Relaxed crystal structures

Th2MgSi2 (P4/mbm), relaxed in PBEsol:
{"group": "P4/mbm", "cell": {"a": 7.209, "c": 4.387}, "sites": [["Mg", "2a", 0, 0, 0], ["Th", "4h", 0.1785, 0.6785, 0.5], ["Si", "4g", 0.3814, 0.8814, 0]]}

MgNb2Si2 (P4/mbm), relaxed in PBEsol:
{"group": "P4/mbm", "cell": {"a": 6.77, "c": 3.444}, "sites": [["Mg", "2a", 0, 0, 0], ["Nb", "4h", 0.1655, 0.6655, 0.5], ["Si", "4g", 0.3728, 0.8728, 0]]}

Nb2SiB2 (P4/mbm), relaxed in PBEsol:
{"group": "P4/mbm", "cell": {"a": 5.792, "c": 3.373}, "sites": [["Si", "2a", 0, 0, 0], ["Nb", "4h", 0.1817, 0.6817, 0.5], ["B", "4g", 0.3924, 0.8924, 0]]}

V3Si2 (P4/mbm), relaxed in PBEsol:
{"group": "P4/mbm", "cell": {"a": 6.312, "c": 3.216}, "sites": [["V", "2a", 0, 0, 0], ["V", "4h", 0.1693, 0.6693, 0.5], ["Si", "4g", 0.3682, 0.8682, 0]]}
